Relaxed structures from a DFT study of HfCl4 adsorbed on bare Pd(111)

They can include metastable forms and reference structures, such as a clean host or a free molecule. Learned potentials proposed many of the starting structures, and made any amorphous part.

A slab (Cl4HfPd64), relaxed in r2SCAN+rVV10 with the first 32 atoms held:
69
Lattice="11.0037 0 0 -5.5019 9.5295 0 0 0 28" pbc="T T F"
Pd 0 1.589 5
Pd 2.751 1.589 5
Pd 5.503 1.589 5
Pd 8.254 1.589 5
Pd -1.375 3.971 5
Pd 1.375 3.971 5
Pd 4.127 3.971 5
Pd 6.878 3.971 5
Pd -2.751 6.354 5
Pd 0 6.354 5
Pd 2.751 6.354 5
Pd 5.503 6.354 5
Pd -4.127 8.736 5
Pd -1.375 8.736 5
Pd 1.375 8.736 5
Pd 4.127 8.736 5
Pd 1.375 0.794 7.246
Pd 4.127 0.794 7.246
Pd 6.878 0.794 7.246
Pd 9.629 0.794 7.246
Pd 0 3.177 7.246
Pd 2.751 3.177 7.246
Pd 5.503 3.177 7.246
Pd 8.254 3.177 7.246
Pd -1.375 5.559 7.246
Pd 1.375 5.559 7.246
Pd 4.127 5.559 7.246
Pd 6.878 5.559 7.246
Pd -2.751 7.942 7.246
Pd 0 7.942 7.246
Pd 2.751 7.942 7.246
Pd 5.503 7.942 7.246
Pd 0.01 0.006 9.483
Pd 8.241 0.014 9.522
Pd -1.366 2.367 9.516
Pd 1.37 2.378 9.491
Pd 4.128 2.382 9.47
Pd 6.883 2.388 9.477
Pd -2.743 4.765 9.475
Pd 0.003 4.766 9.472
Pd 2.751 4.767 9.473
Pd 5.509 4.767 9.477
Pd -1.369 7.146 9.473
Pd 4.13 7.141 9.469
Pd -4.125 7.151 9.478
Pd 1.386 7.157 9.489
Pd -2.743 9.527 9.476
Pd 0.013 9.526 9.496
Pd 2.776 1.593 11.73
Pd 5.488 1.603 11.727
Pd -1.358 4.003 11.729
Pd 1.4 3.979 11.728
Pd 4.136 3.976 11.732
Pd 6.872 3.998 11.733
Pd 0.01 6.337 11.725
Pd 2.78 6.334 11.74
Pd -2.742 6.362 11.729
Pd -4.104 8.716 11.743
Pd -1.377 8.737 11.729
Pd 4.165 8.695 11.725
Pd 0.03 1.586 11.801
Pd 8.241 1.636 11.799
Pd 5.516 6.348 11.752
Pd 1.375 8.72 11.812
Hf 3.512 9.487 13.993
Cl 0.152 1.26 14.182
Cl 1.264 8.426 14.205
Cl 7.882 2.118 14.264
Cl 4.354 7.984 15.574

A slab (Cl4HfPd64), relaxed in r2SCAN+rVV10 with the first 32 atoms held:
69
Lattice="11.0037 0 0 -5.5019 9.5295 0 0 0 28" pbc="T T F"
Pd 0 1.589 5
Pd 2.751 1.589 5
Pd 5.503 1.589 5
Pd 8.254 1.589 5
Pd -1.375 3.971 5
Pd 1.375 3.971 5
Pd 4.127 3.971 5
Pd 6.878 3.971 5
Pd -2.751 6.354 5
Pd 0 6.354 5
Pd 2.751 6.354 5
Pd 5.503 6.354 5
Pd -4.127 8.736 5
Pd -1.375 8.736 5
Pd 1.375 8.736 5
Pd 4.127 8.736 5
Pd 1.375 0.794 7.246
Pd 4.127 0.794 7.246
Pd 6.878 0.794 7.246
Pd 9.629 0.794 7.246
Pd 0 3.177 7.246
Pd 2.751 3.177 7.246
Pd 5.503 3.177 7.246
Pd 8.254 3.177 7.246
Pd -1.375 5.559 7.246
Pd 1.375 5.559 7.246
Pd 4.127 5.559 7.246
Pd 6.878 5.559 7.246
Pd -2.751 7.942 7.246
Pd 0 7.942 7.246
Pd 2.751 7.942 7.246
Pd 5.503 7.942 7.246
Pd 5.536 4.777 9.44
Pd 0.004 0 9.474
Pd 2.757 0.002 9.496
Pd 8.258 0 9.475
Pd 4.128 2.345 9.45
Pd -1.365 2.374 9.478
Pd 1.402 2.381 9.527
Pd 6.88 2.392 9.493
Pd 8.247 4.747 9.518
Pd -0.006 4.753 9.488
Pd 2.715 4.778 9.485
Pd -1.369 7.138 9.471
Pd 1.39 7.138 9.512
Pd 4.123 7.134 9.489
Pd -4.117 7.155 9.471
Pd 0.016 9.516 9.474
Pd 4.165 3.965 11.561
Pd -0.009 1.565 11.737
Pd 5.532 1.552 11.726
Pd 8.259 1.579 11.73
Pd -1.392 3.963 11.743
Pd -2.738 6.355 11.737
Pd -0.008 6.355 11.738
Pd 5.535 6.368 11.717
Pd -4.114 8.724 11.733
Pd -1.355 8.709 11.733
Pd 1.389 8.732 11.742
Pd 4.146 8.743 11.727
Pd 2.779 1.556 11.838
Pd 1.359 3.965 11.821
Pd 2.773 6.378 11.848
Pd 6.854 3.97 11.854
Hf 3.31 3.926 13.84
Cl 5.788 3.92 14.225
Cl 3.277 1.532 14.346
Cl 0.863 3.928 14.256
Cl 3.277 6.324 14.343

A slab (Cl4HfPd64), relaxed in rev-vdW-DF2 with the first 32 atoms held:
69
Lattice="11.0752 0 0 -5.5376 9.5914 0 0 0 28.182" pbc="T T F"
Pd 0 1.599 5.033
Pd 2.769 1.599 5.033
Pd 5.539 1.599 5.033
Pd 8.308 1.599 5.033
Pd -1.384 3.997 5.033
Pd 1.384 3.997 5.033
Pd 4.154 3.997 5.033
Pd 6.923 3.997 5.033
Pd -2.769 6.395 5.033
Pd 0 6.395 5.033
Pd 2.769 6.395 5.033
Pd 5.539 6.395 5.033
Pd -4.154 8.793 5.033
Pd -1.384 8.793 5.033
Pd 1.384 8.793 5.033
Pd 4.154 8.793 5.033
Pd 1.384 0.799 7.293
Pd 4.154 0.799 7.293
Pd 6.923 0.799 7.293
Pd 9.692 0.799 7.293
Pd 0 3.198 7.293
Pd 2.769 3.198 7.293
Pd 5.539 3.198 7.293
Pd 8.308 3.198 7.293
Pd -1.384 5.595 7.293
Pd 1.384 5.595 7.293
Pd 4.154 5.595 7.293
Pd 6.923 5.595 7.293
Pd -2.769 7.994 7.293
Pd 0 7.994 7.293
Pd 2.769 7.994 7.293
Pd 5.539 7.994 7.293
Pd 2.774 0.003 9.53
Pd 11.07 0.003 9.531
Pd 1.386 2.392 9.53
Pd 6.922 2.398 9.535
Pd 0.001 4.794 9.538
Pd 2.771 4.795 9.539
Pd -1.389 7.197 9.529
Pd 1.386 7.194 9.537
Pd 4.16 7.196 9.53
Pd 6.923 7.188 9.53
Pd -1.386 2.414 9.56
Pd 4.157 2.413 9.56
Pd -2.758 4.787 9.562
Pd 5.527 4.785 9.56
Pd 0.013 9.587 9.562
Pd 2.754 9.585 9.56
Pd 0.011 1.584 11.799
Pd 2.765 1.584 11.8
Pd 5.54 1.597 11.801
Pd 8.312 1.596 11.794
Pd 1.388 3.996 11.814
Pd 6.926 3.995 11.801
Pd -2.772 6.404 11.8
Pd 0.005 6.392 11.813
Pd 2.771 6.392 11.814
Pd 5.549 6.405 11.8
Pd -4.147 8.789 11.797
Pd -1.394 8.79 11.8
Pd 4.172 8.79 11.799
Pd -1.368 4 11.891
Pd 4.143 4.003 11.891
Pd 1.39 8.777 11.891
Hf 1.388 5.593 14.113
Cl -0.766 4.39 14.237
Cl 3.53 4.356 14.235
Cl 1.353 8.061 14.237
Cl 1.402 5.586 16.476

A slab (Cl4HfPd64), relaxed in vdW-DF2 with the first 32 atoms held:
69
Lattice="11.5682 0 0 -5.7841 10.0183 0 0 0 29.4364" pbc="T T F"
Pd 0 1.671 5.257
Pd 2.892 1.671 5.257
Pd 5.785 1.671 5.257
Pd 8.677 1.671 5.257
Pd -1.446 4.175 5.257
Pd 1.445 4.175 5.257
Pd 4.339 4.175 5.257
Pd 7.231 4.175 5.257
Pd -2.892 6.68 5.257
Pd 0 6.68 5.257
Pd 2.892 6.68 5.257
Pd 5.785 6.68 5.257
Pd -4.339 9.184 5.257
Pd -1.446 9.184 5.257
Pd 1.445 9.184 5.257
Pd 4.339 9.184 5.257
Pd 1.445 0.835 7.618
Pd 4.339 0.835 7.618
Pd 7.231 0.835 7.618
Pd 10.123 0.835 7.618
Pd 0 3.34 7.618
Pd 2.892 3.34 7.618
Pd 5.785 3.34 7.618
Pd 8.677 3.34 7.618
Pd -1.446 5.844 7.618
Pd 1.445 5.844 7.618
Pd 4.339 5.844 7.618
Pd 7.231 5.844 7.618
Pd -2.892 8.349 7.618
Pd 0 8.349 7.618
Pd 2.892 8.349 7.618
Pd 5.785 8.349 7.618
Pd 2.9 0.002 9.949
Pd 11.563 0.003 9.95
Pd -1.447 7.515 9.95
Pd 4.345 7.514 9.95
Pd 7.233 7.506 9.949
Pd -1.446 2.521 9.983
Pd 1.45 2.499 9.95
Pd 4.346 2.521 9.984
Pd 7.232 2.504 9.956
Pd -2.877 4.998 9.986
Pd 0.005 5.007 9.961
Pd 2.894 5.008 9.962
Pd 5.774 4.995 9.984
Pd 1.451 7.511 9.961
Pd 0.018 10.012 9.986
Pd 2.878 10.011 9.983
Pd 0.018 1.65 12.315
Pd 2.891 1.651 12.316
Pd 5.79 1.667 12.324
Pd 8.687 1.664 12.315
Pd 1.453 4.182 12.345
Pd 7.236 4.171 12.324
Pd -2.893 6.691 12.317
Pd 0.016 6.67 12.345
Pd 2.889 6.67 12.345
Pd 5.801 6.69 12.316
Pd -4.328 9.178 12.317
Pd -1.456 9.179 12.317
Pd 4.365 9.178 12.315
Pd -1.43 4.176 12.408
Pd 4.333 4.178 12.412
Pd 1.453 9.169 12.407
Hf 1.44 5.85 14.793
Cl -0.726 4.614 14.9
Cl 3.601 4.602 14.904
Cl 1.428 8.344 14.9
Cl 1.441 5.85 17.191
